Relaxed surfaces of Ag3Ge5P2As4 (I-42m)

Miller indices refer to the conventional cell with roughly a = 10.7 Å, c = 10.6 Å. A slab's termination, or an adsorbate's site, needn't be the most stable one. Unless it was free, the lattice is the bulk crystal's, which may come from another functional.

A (211) slab (18 Ag, 24 As, 30 Ge and 12 P atoms), relaxed in r2SCAN with the first 31 atoms held:
84
Lattice="9.1852 0 0 -0.1842 14.9606 0 0 0 27.0553" pbc="T T F"
As 3.941 1.971 11.174
As 3.825 13.088 11.159
Ag 4.15 7.533 11.541
Ge 4.45 4.403 11.744
As 6.775 7.523 11.913
Ge 4.218 10.667 11.854
P 6.79 3.708 12.149
As 6.645 11.392 12.149
Ag 5.036 0.062 12.655
P 0.831 5.788 13.144
P 0.734 1.826 13.247
Ge 7.68 5.627 13.154
As 0.825 9.264 13.154
Ge 7.593 9.417 13.183
As 0.59 13.31 13.286
Ag 7.379 1.557 13.404
Ag 7.15 13.64 13.461
As 3.941 3.702 14.142
As 3.644 7.568 14.144
Ge 2.299 0.17 14.213
Ge 1.505 3.816 14.21
P 3.831 11.385 14.19
Ge 1.495 11.297 14.326
Ge 1.218 7.468 14.919
Ag 5.036 1.473 15.074
Ag 4.807 13.556 15.132
Ge 4.593 5.696 15.353
Ge 4.505 9.486 15.382
As 7.01 5.646 15.5
As 6.942 9.489 15.515
Ag 7.334 0.09 15.881
As 4.16 0.046 7.284
As 3.852 3.92 7.575
P 3.659 11.24 7.722
Ag 1.734 0.081 7.832
Ge 1.668 12.364 7.77
Ge 1.739 2.773 7.875
As 6.867 5.608 8.47
P 6.713 9.41 8.53
As 7.067 1.759 8.751
Ge 4.628 1.924 8.767
Ge 4.537 13.122 8.751
P 6.87 13.231 8.78
Ag 1.049 7.496 9.152
Ag 4.312 9.275 9.221
Ag 4.368 5.815 9.31
Ge 7.694 7.596 9.593
As 0.687 11.118 9.726
P 0.835 3.876 9.849
Ge 7.407 11.21 9.811
Ge 7.634 3.811 9.93
As 0.515 0.047 9.999
Ge 7.069 14.917 10.547
Ag 2.115 9.24 10.892
Ag 2.092 5.777 10.957
Ge 1.41 13.075 11.025
Ge 1.514 1.994 11.079
As 0.774 0.076 16.157
Ge 7.432 3.203 16.165
Ge 7.423 11.911 16.186
As 0.666 3.905 16.537
Ag 8.383 7.579 16.545
P 0.577 11.284 16.515
Ge 1.662 1.88 17.474
As 4.065 1.884 17.485
Ag 1.33 9.101 17.515
Ge 1.48 13.224 17.49
P 3.809 13.197 17.457
Ag 1.409 6.259 17.567
P 3.823 9.416 17.626
As 3.97 5.778 17.732
P 6.99 3.803 18.503
As 6.918 11.299 18.572
As 6.489 14.799 18.574
Ge 5.151 7.748 18.748
Ag 7.917 6.08 18.77
Ag 7.619 8.834 18.815
Ge 4.428 11.369 18.91
Ge 7.837 1.766 19.116
Ge 4.638 3.737 19.094
Ge 4.058 14.948 19.145
As 0.92 1.294 19.791
As 0.797 13.773 19.808
Ge 7.526 13.173 20.11

A (100) slab (12 Ag, 16 As, 20 Ge and 8 P atoms), relaxed in r2SCAN:
56
Lattice="10.4992 0 0 0 10.6592 0 0 0 26.4274" pbc="T T F"
Ge 0 5.33 7.737
Ge 1.862 1.925 8.237
Ge 8.637 8.734 8.237
Ag 0 0 8.269
As 8.85 1.76 8.96
As 1.649 8.899 8.96
As 4.035 1.426 9.105
As 6.464 9.233 9.105
P 1.336 4.063 9.224
P 9.163 6.596 9.224
Ge 7.838 0.083 10.424
Ge 2.661 10.576 10.424
Ge 10.409 2.73 10.575
Ge 0.09 7.93 10.575
Ag 5.002 3.291 10.717
Ag 3.139 5.301 10.681
Ag 7.36 5.358 10.681
Ag 5.497 7.369 10.717
As 6.566 1.553 11.917
As 3.933 9.106 11.917
As 1.3 1.274 11.989
P 9.038 4.007 11.966
P 1.461 6.652 11.966
As 9.199 9.385 11.989
Ag 5.25 5.33 12.547
Ge 3.031 2.955 12.789
Ge 7.468 7.705 12.789
Ge 5.25 0 13.226
Ge 0 5.33 13.202
Ge 8.281 2.375 13.639
Ge 2.218 8.284 13.639
Ag 0 0 13.88
As 6.55 4.055 14.438
As 3.95 6.604 14.438
P 3.788 1.323 14.461
As 1.317 3.777 14.511
As 9.183 6.882 14.511
P 6.711 9.336 14.461
Ag 8.389 0.028 15.747
Ag 10.252 2.039 15.71
Ag 0.248 8.62 15.71
Ag 2.11 10.631 15.747
Ge 5.159 2.6 15.852
Ge 5.34 8.059 15.852
Ge 2.589 5.246 16.004
Ge 7.911 5.413 16.004
P 6.586 1.267 17.203
P 3.913 9.393 17.203
As 9.285 3.904 17.322
As 1.214 6.756 17.322
As 3.6 3.57 17.467
As 6.899 7.089 17.467
Ge 7.111 3.405 18.19
Ag 5.25 5.33 18.158
Ge 3.388 7.254 18.19
Ge 5.25 0 18.691

A (211) slab (18 Ag, 24 As, 30 Ge and 12 P atoms), relaxed in r2SCAN with the first 32 atoms held:
84
Lattice="9.1852 0 0 -0.1842 14.9606 0 0 0 27.4364" pbc="T T F"
Ge 7.69 2.044 11.423
Ge 7.593 13.214 11.394
As 0.825 13.164 11.541
As 0.941 2.047 11.555
Ag 1.149 7.609 11.922
Ge 1.449 4.479 12.126
Ge 1.218 10.743 12.235
As 3.775 7.599 12.295
P 3.79 3.785 12.531
As 3.644 11.468 12.53
Ag 2.035 0.138 13.036
Ge 4.68 5.703 13.535
P 7.016 5.864 13.525
As 7.01 9.341 13.535
P 6.919 1.902 13.629
Ge 4.593 9.493 13.564
As 6.775 13.387 13.667
Ag 4.379 1.633 13.785
Ag 4.15 13.716 13.842
As 0.941 3.778 14.523
As 0.644 7.644 14.525
Ge 8.484 0.246 14.594
Ge 7.69 3.892 14.591
P 0.831 11.461 14.571
Ge 7.68 11.373 14.707
Ge 7.403 7.544 15.301
Ag 2.035 1.549 15.456
Ag 1.806 13.632 15.513
Ge 1.592 5.772 15.734
Ge 1.505 9.562 15.763
As 4.01 5.722 15.881
As 3.941 9.565 15.896
As 6.088 5.81 7.305
As 1.109 0.094 7.7
As 0.831 4.063 7.84
Ge 7.889 12.118 8.076
Ag 7.681 14.691 8.09
P 0.793 11.195 8.163
Ge 7.714 4.421 8.382
As 4.2 5.914 8.949
Ag 7.748 7.152 8.874
As 3.966 1.914 9.063
Ge 1.498 2.05 9.143
P 3.744 9.42 9.087
Ge 1.541 13.172 9.148
P 3.866 13.333 9.159
Ag 1.201 6.073 9.54
Ag 1.22 9.184 9.637
Ge 5.15 7.881 10.197
As 6.9 11.175 10.195
Ge 4.439 11.325 10.195
As 6.694 0.154 10.272
Ge 4.604 3.909 10.32
P 6.933 4.003 10.508
Ge 4.245 0.103 10.878
Ag 7.819 8.835 11.026
Ag 8.198 6.013 11.376
Ag 4.353 0.17 16.296
As 7.003 0.164 16.546
Ge 4.473 3.298 16.588
Ge 4.398 11.98 16.597
As 6.924 3.97 16.933
Ag 5.368 7.644 16.906
P 6.764 11.378 16.91
As 1.171 1.892 17.938
Ge 7.913 1.934 17.911
Ag 7.589 6.349 17.93
Ag 7.443 9.182 17.886
P 0.683 13.366 17.932
P 0.764 9.371 18.023
Ge 7.469 13.324 18.042
As 0.963 5.853 18.118
Ge 1.695 11.432 18.554
P 3.985 3.984 18.914
As 3.871 14.837 18.963
Ag 4.555 9.014 19.093
As 3.972 11.516 19.101
Ag 4.881 6.261 19.182
Ge 2.199 7.753 19.177
Ge 4.919 1.987 19.486
Ge 1.653 3.821 19.503
Ge 1.549 0.009 19.656
As 7.134 1.542 20.221
Ge 6.079 14.022 20.193

A (112) slab (18 Ag, 24 As, 30 Ge and 12 P atoms), relaxed in r2SCAN with the first 28 atoms held:
84
Lattice="9.1852 0 0 0 15.0744 0 0 0 26.8015" pbc="T T F"
Ge 4.218 4.287 11.542
Ag 4.194 7.537 11.508
Ge 4.218 10.788 11.542
P 6.735 7.537 11.819
As 6.645 3.667 12.02
As 6.645 11.407 12.02
Ag 4.807 0 12.387
As 0.757 5.819 12.989
As 0.757 9.255 12.989
As 0.59 1.718 13.105
Ge 7.506 5.703 13.053
Ge 7.506 9.371 13.053
As 0.59 13.357 13.105
Ag 7.15 1.401 13.301
Ag 7.15 13.674 13.301
As 3.825 3.667 13.984
P 3.605 7.537 13.998
As 3.825 11.407 13.984
Ge 1.408 3.769 14.101
Ge 1.408 11.306 14.101
Ge 2.115 0 14.21
Ge 1.265 7.537 14.802
Ag 4.851 1.401 14.902
Ag 4.851 13.674 14.902
Ge 4.496 5.703 15.149
Ge 4.496 9.371 15.149
P 6.831 5.631 15.294
P 6.831 9.444 15.294
P 3.989 0 7.317
As 3.792 3.798 7.417
As 3.792 11.276 7.417
Ge 1.676 2.648 7.563
Ge 1.676 12.426 7.563
Ag 1.625 0 7.739
As 6.9 5.571 8.267
As 6.9 9.504 8.267
As 7.004 1.712 8.582
Ge 4.561 1.831 8.641
Ag 2.48 7.537 8.63
Ge 4.561 13.243 8.641
As 7.004 13.363 8.582
Ag 4.447 5.676 9.164
Ag 4.447 9.398 9.164
Ge 7.211 7.537 9.526
As 0.822 3.864 9.603
As 0.822 11.21 9.603
Ge 7.559 3.758 9.746
Ge 7.559 11.317 9.746
P 0.516 0 9.875
Ge 7.324 0 10.438
Ag 2.092 5.863 10.741
Ag 2.092 9.211 10.741
Ge 1.53 1.872 10.866
P 3.867 1.918 10.938
Ge 1.53 13.202 10.866
P 3.867 13.156 10.938
Ag 7.188 0 15.825
Ge 7.207 3.243 15.909
Ge 7.207 11.831 15.909
P 0.536 0 15.998
Ag 8.124 7.537 16.274
As 0.454 3.829 16.386
As 0.454 11.245 16.386
Ge 1.371 1.74 17.275
As 3.792 1.828 17.311
Ag 1.179 6.161 17.344
Ag 1.179 8.914 17.344
As 3.792 13.247 17.311
Ge 1.371 13.334 17.275
As 3.78 5.74 17.517
As 3.78 9.335 17.517
P 6.366 0 18.323
As 6.74 3.835 18.365
As 6.74 11.24 18.365
Ag 7.732 6.187 18.63
Ge 5.168 7.537 18.594
Ag 7.732 8.888 18.63
Ge 4.276 3.703 18.921
Ge 4.276 11.371 18.921
Ge 4.051 0 19.045
Ge 7.588 1.728 19.102
Ge 7.588 13.346 19.102
P 0.603 1.119 19.481
P 0.603 13.956 19.481

A (101) slab (12 Ag, 16 As, 20 Ge and 8 P atoms), relaxed in r2SCAN with the first 23 atoms held:
56
Lattice="9.1852 0 0 -3.0003 8.6813 0 0 0 28.0646" pbc="T T F"
P 6.831 0.022 11.124
As 6.645 6.661 11.148
Ge 1.265 1.921 11.643
Ge 4.496 3.341 12.855
Ge 1.408 5.541 12.905
As 3.825 5.687 12.853
P 6.831 3.332 13.016
As 0.59 7.816 13.057
Ag 7.807 0.982 13.286
Ag -2.035 7.994 13.385
Ge 7.219 5.123 14.68
Ag 0.965 1.744 14.775
As 3.591 2.117 14.762
As 0.46 4.348 14.787
Ag 4.851 7.199 14.775
Ge 5.116 0.077 14.869
Ag 7.852 0.95 16.165
Ag -1.991 7.962 16.263
As 6.826 3.373 16.492
P 0.55 7.808 16.533
Ge 4.408 3.403 16.645
Ge 1.321 5.603 16.694
As 3.757 5.736 16.696
As 6.687 0.327 7.017
As 6.788 6.451 7.136
Ge 4.323 0.895 7.333
Ag 2.391 2.609 7.707
Ge -0.819 4.653 7.714
Ag 4.202 6.542 7.808
Ag 1.717 5.23 8.637
As 0.802 7.699 8.93
Ge 7.447 1.181 9.141
P 6.764 3.427 9.054
Ag 4.312 4.012 9.056
Ge -1.64 7.641 9.083
As 0.705 1.293 9.209
Ge 4.246 6.381 10.491
P 3.62 2.317 10.944
As 0.738 4.312 10.931
Ge 4.498 0.128 11.018
Ge 7.494 4.394 11.05
Ge 0.985 1.998 17.985
P 6.639 6.701 18.444
Ge 4.343 0.118 18.528
As 6.787 0.207 18.475
As 3.418 2.367 18.608
P 0.619 4.355 18.56
Ge 7.463 4.477 18.608
Ge 4.274 6.491 19.038
Ge -1.473 7.994 20.012
Ag 1.9 5.786 20.093
Ag 4.392 4.163 20.204
As 0.599 1.457 20.518
P 0.728 7.903 20.584
Ge 7.302 1.236 20.667
As 6.832 3.663 20.768

A (111) slab (24 Ag, 32 As, 40 Ge and 16 P atoms), relaxed in r2SCAN with the first 56 atoms held:
112
Lattice="14.9617 0 0 7.3677 13.0219 0 0 0 25.2094" pbc="T T F"
P 5.89 3.435 10.348
As 9.367 3.474 10.346
As 7.636 6.442 10.346
P 11.45 6.677 10.312
As 18.728 6.676 10.261
As 15.033 13.012 10.261
P 3.851 0.038 10.495
P 1.93 3.332 10.495
As 13.415 3.343 10.532
As 9.516 10.03 10.532
As 20.634 10.044 10.511
As 18.903 13.012 10.511
Ag 16.486 7.993 10.785
Ag 15.075 10.412 10.785
Ge 15.217 5.111 10.89
Ag 13.609 7.936 10.865
Ge 11.942 10.727 10.89
Ge 18.208 10.618 11.045
Ge 5.758 1.235 11.137
Ge 3.91 4.403 11.137
Ge 9.549 1.206 11.178
Ge 11.391 4.52 11.219
Ge 5.752 7.717 11.178
Ge 9.543 7.688 11.219
Ag 1.692 0.987 11.49
Ag 13.777 0.93 11.571
Ag 7.594 11.532 11.571
Ge 7.565 4.412 11.887
As 15.146 4.353 13.323
As 11.247 11.039 13.323
P 13.371 7.798 13.41
As 16.847 7.836 13.407
As 15.117 10.804 13.407
P 18.931 11.04 13.374
As 5.785 1.385 13.572
As 9.629 1.37 13.593
As 4.054 4.353 13.572
P 11.332 4.401 13.556
As 5.934 7.706 13.593
P 9.411 7.695 13.556
Ag 15.188 1.753 13.846
Ag 9.005 12.355 13.846
Ag 21.09 12.299 13.927
Ge 12.055 2.068 13.951
Ge 7.736 9.474 13.951
Ge 3.359 1.959 14.106
Ge 13.239 5.597 14.199
Ge 17.03 5.569 14.239
Ge 11.391 8.766 14.199
Ge 13.233 12.08 14.239
Ge 18.872 8.882 14.28
Ge 17.024 12.051 14.28
Ag 7.707 2.873 14.632
Ag 6.296 5.293 14.632
Ag 9.173 5.349 14.552
Ge 15.046 8.774 14.948
P 3.749 2.186 7.01
As 11.18 2.202 7.03
As 13.475 5.51 6.975
As 7.422 8.646 7.03
As 11.431 9.014 6.975
As 16.825 5.57 7.064
As 13.133 11.901 7.064
As 15.046 2.087 7.218
P 18.592 8.885 7.151
P 16.888 11.806 7.151
As 9.226 12.067 7.218
P 20.698 12.071 7.271
Ge 7.749 0.167 7.779
Ge 3.962 6.662 7.779
Ag 8.746 2.554 7.95
Ag 5.654 3.297 7.983
Ag 6.53 6.354 7.95
Ge 20.529 9.864 8.038
Ge 18.695 13.01 8.038
Ge 3.897 0.115 8.108
Ge 2.02 3.335 8.108
Ge 13.109 3.319 8.096
Ge 11.993 6.994 8.071
Ge 9.344 9.775 8.096
Ag 16.543 9.647 8.446
Ag 15.068 6.978 8.544
Ag 13.494 9.678 8.544
Ge 0.061 0.036 8.693
P 4.016 2.342 16.41
As 11.423 2.346 16.387
As 15.203 2.522 16.436
As 7.667 8.787 16.387
As 9.681 11.99 16.436
P 20.572 11.997 16.421
Ge 0.217 0.126 16.625
P 18.937 8.727 16.618
P 16.921 12.185 16.618
As 13.109 5.6 16.669
As 17.245 5.617 16.693
As 11.329 8.652 16.669
As 13.381 12.243 16.693
Ag 6.17 3.598 16.794
Ag 9.193 3.688 16.794
Ag 7.737 6.185 16.794
Ge 7.882 0.894 16.872
Ge 4.659 6.419 16.872
Ag 16.669 9.721 16.918
Ag 15.171 7.134 16.972
Ag 13.68 9.692 16.972
Ge 10.709 6.245 17.062
Ge 11.496 0.201 17.625
Ge 5.836 9.907 17.625
Ge 3.999 0.361 17.705
Ge 2.283 3.303 17.705
Ge 13.22 3.337 17.745
Ge 9.414 9.863 17.745

A (103) slab (24 Ag, 32 As, 40 Ge and 16 P atoms), relaxed in r2SCAN with the first 40 atoms held:
112
Lattice="10.6592 0 0 -5.3296 16.8285 0 0 0 27.7004" pbc="T T F"
P -1.348 6.755 11.485
Ge 7.628 4.945 11.604
Ag 5.33 11.671 11.57
P 6.678 0.961 12.049
As 1.378 0.76 12.103
Ag -3.349 13.553 12.188
Ag 3.349 13.553 12.188
P 1.348 9.317 12.326
As 6.708 9.518 12.273
Ge 2.298 5.333 12.771
Ag 5.33 15.435 12.806
P 3.981 3.523 12.89
Ge 5.33 7.671 13.019
As -1.522 11.826 13.03
Ge 0 16.153 13.041
As 9.281 3.652 13.052
Ag 0 7.504 13.528
Ge 3.031 10.705 13.496
As 6.851 5.96 13.81
Ge 2.736 1.788 13.85
Ge 7.923 1.788 13.85
As 1.522 14.445 13.89
Ge -2.298 9.701 14.205
Ag 5.33 12.902 14.172
As 3.951 16.753 14.648
Ge 5.33 4.253 14.659
As 3.808 8.58 14.67
Ge 0 12.735 14.681
P 3.981 0.054 14.81
Ag 0 4.97 14.895
Ge -3.031 15.072 14.93
As 1.378 10.888 15.428
P 6.678 11.088 15.374
Ag -1.981 6.852 15.513
Ag 1.981 6.852 15.513
As 1.378 2.816 15.598
P 6.678 2.616 15.652
Ag 0 8.734 16.131
Ge 2.298 15.46 16.096
P 3.981 13.65 16.215
As 6.044 11.438 7.457
Ge -2.069 15.798 7.553
As 8.654 5.784 7.846
Ge 3.568 6.713 7.756
Ge 5.134 8.986 7.886
As -1.415 13.437 7.929
Ag 0.552 9.755 8.094
P 4.453 12.831 8.158
Ge 0.778 1.389 8.309
Ge 2.523 11.429 8.377
As 1.611 16.057 8.639
P 1.51 7.574 8.724
As 6.855 7.243 8.809
Ag 5.373 1.24 8.878
P -3.996 16.012 8.944
Ag 7.519 3.675 9.058
Ag 3.373 3.076 9.313
Ag 5.175 5.263 9.364
Ge -3.015 12.149 9.433
As 9.247 1.681 9.524
Ge -0.194 6.053 9.546
P -1.395 10.244 9.535
Ge 0.143 14.394 9.559
As 4.097 10.114 9.835
Ge 3.01 0.478 10.202
Ag 5.257 14.272 10.184
As 1.606 12.626 10.441
As 1.396 4.358 10.475
Ge -2.593 8.474 10.546
Ge 2.593 8.432 10.599
Ge 3.003 16.425 10.687
Ag 5.605 3.009 11.021
Ge -0.043 2.604 11.313
Ge 0.009 10.968 11.301
As -1.437 15.195 11.318
As 3.93 6.586 11.364
As -1.396 13.82 16.335
Ge -0.051 1.022 16.41
As 3.873 5.113 16.362
Ge 5.275 9.462 16.408
Ag 5.704 0.495 16.638
Ge 8.247 4.064 16.951
Ge -2.73 11.97 17.097
Ge 2.707 11.944 17.18
As -3.933 16.086 17.244
As 6.752 7.726 17.279
Ag -0.071 6.172 17.423
Ge 3.025 3.047 17.524
As -1.287 10.232 17.831
As 9.245 2.034 18.202
Ge 5.187 6.038 18.203
P 3.847 10.131 18.193
Ge 5.157 14.353 18.157
Ag 3.505 0.452 18.295
Ge 1.978 8.346 18.325
Ag -0.117 15.035 18.372
P 1.736 4.722 18.669
Ag 2.218 16.661 18.694
Ag 5.672 2.056 18.909
As 6.839 4.413 19.043
P -3.784 12.83 18.981
As 1.514 13.077 18.992
Ge -0.336 4.03 19.342
Ge 7.739 8.949 19.269
P -1.097 7.419 19.441
Ag 5.802 10.706 19.566
As 3.139 6.416 19.677
Ge -0.257 11.245 19.816
As 3.372 14.597 19.879
Ge -1.722 13.594 20.038
As 0.561 8.818 20.477
Ge 8.665 5.448 20.68

A (110) slab (24 Ag, 32 As, 40 Ge and 16 P atoms), relaxed in r2SCAN:
112
Lattice="10.4992 0 0 0 15.0744 0 0 0 29.4744" pbc="T T F"
P 3.82 5.457 7.19
P 3.82 9.618 7.19
Ge 3.477 3.19 7.649
Ge 3.477 11.884 7.649
Ag 2.626 7.537 7.752
Ag 8.833 7.537 8.472
As 6.865 3.791 8.631
As 6.865 11.283 8.631
Ge 10.251 1.647 8.734
Ge 10.251 13.427 8.734
As 1.259 3.665 8.78
As 1.259 11.409 8.78
Ge 5.255 5.57 8.958
Ge 5.255 9.505 8.958
Ag 5.36 1.808 9.095
Ag 5.36 13.267 9.095
P 1.356 0 9.208
Ag 0.633 6.115 9.209
P 6.525 7.537 9.183
Ag 0.633 8.96 9.209
Ge 7.246 0 10.477
Ge 2.35 7.537 10.69
Ge 7.792 3.71 10.847
Ge 7.792 11.364 10.847
As 9.105 1.696 10.946
Ge 2.485 3.768 10.913
As 9.05 5.809 10.881
As 9.05 9.265 10.881
Ge 2.485 11.306 10.913
As 9.105 13.378 10.946
As 3.704 1.677 11.008
As 3.704 13.397 11.008
As 3.982 5.693 11.103
As 3.982 9.382 11.103
Ge 1.902 0 11.53
Ge 7.272 7.537 11.527
P 6.598 0 12.818
Ge 5.164 1.847 12.935
Ge 10.43 5.708 12.896
P 1.411 7.537 12.929
Ge 10.43 9.366 12.896
Ge 5.164 13.228 12.935
As 1.25 3.679 13.009
As 6.535 3.865 12.959
As 6.535 11.209 12.959
As 1.25 11.395 13.009
Ag 10.409 1.404 13.211
Ag 10.409 13.67 13.211
Ag 5.162 6.11 13.439
Ag 5.162 8.965 13.439
Ag 2.001 0 14.645
Ag 8.352 0 14.65
Ge 8.286 3.255 14.707
P 8.972 5.63 14.71
P 8.972 9.444 14.71
Ge 8.286 11.819 14.707
P 3.722 1.907 14.764
Ge 3.036 4.282 14.767
Ag 3.102 7.537 14.824
Ag 7.251 7.537 14.83
Ge 3.036 10.793 14.767
P 3.722 13.167 14.764
Ag 10.412 1.427 16.035
Ag 10.412 13.647 16.035
Ag 5.159 6.133 16.263
Ag 5.159 8.941 16.263
P 6.66 0 16.546
As 1.285 3.672 16.515
As 6.499 3.858 16.466
Ge 10.413 5.69 16.54
Ge 10.413 9.384 16.54
As 6.499 11.217 16.466
As 1.285 11.402 16.515
Ge 5.18 1.829 16.579
Ge 5.18 13.246 16.579
P 1.348 7.537 16.656
Ge 2.023 0 17.948
Ge 7.151 7.537 17.945
As 9.232 1.844 18.372
As 9.232 13.23 18.372
As 3.856 5.841 18.529
As 8.954 5.86 18.466
As 3.856 9.233 18.529
As 8.954 9.214 18.466
As 3.8 1.728 18.593
Ge 2.542 3.827 18.627
Ge 7.734 3.769 18.562
Ge 2.542 11.247 18.627
Ge 7.734 11.305 18.562
As 3.8 13.346 18.593
Ge 7.6 0 18.784
Ge 1.997 7.537 18.998
P 1.275 0 20.292
Ag 5.883 1.423 20.265
P 6.606 7.537 20.267
Ag 5.883 13.652 20.265
Ag 0.111 5.73 20.38
Ag 0.111 9.345 20.38
Ge 0.005 1.967 20.516
Ge 0.005 13.107 20.516
As 6.509 3.872 20.695
Ge 5.002 5.89 20.74
Ge 5.002 9.185 20.74
As 6.509 11.203 20.695
As 1.615 3.746 20.843
As 1.615 11.329 20.843
Ag 3.583 0 21.003
Ag 7.876 0 21.723
Ge 8.726 4.347 21.826
Ge 8.726 10.727 21.826
P 9.069 2.081 22.284
P 9.069 12.994 22.284
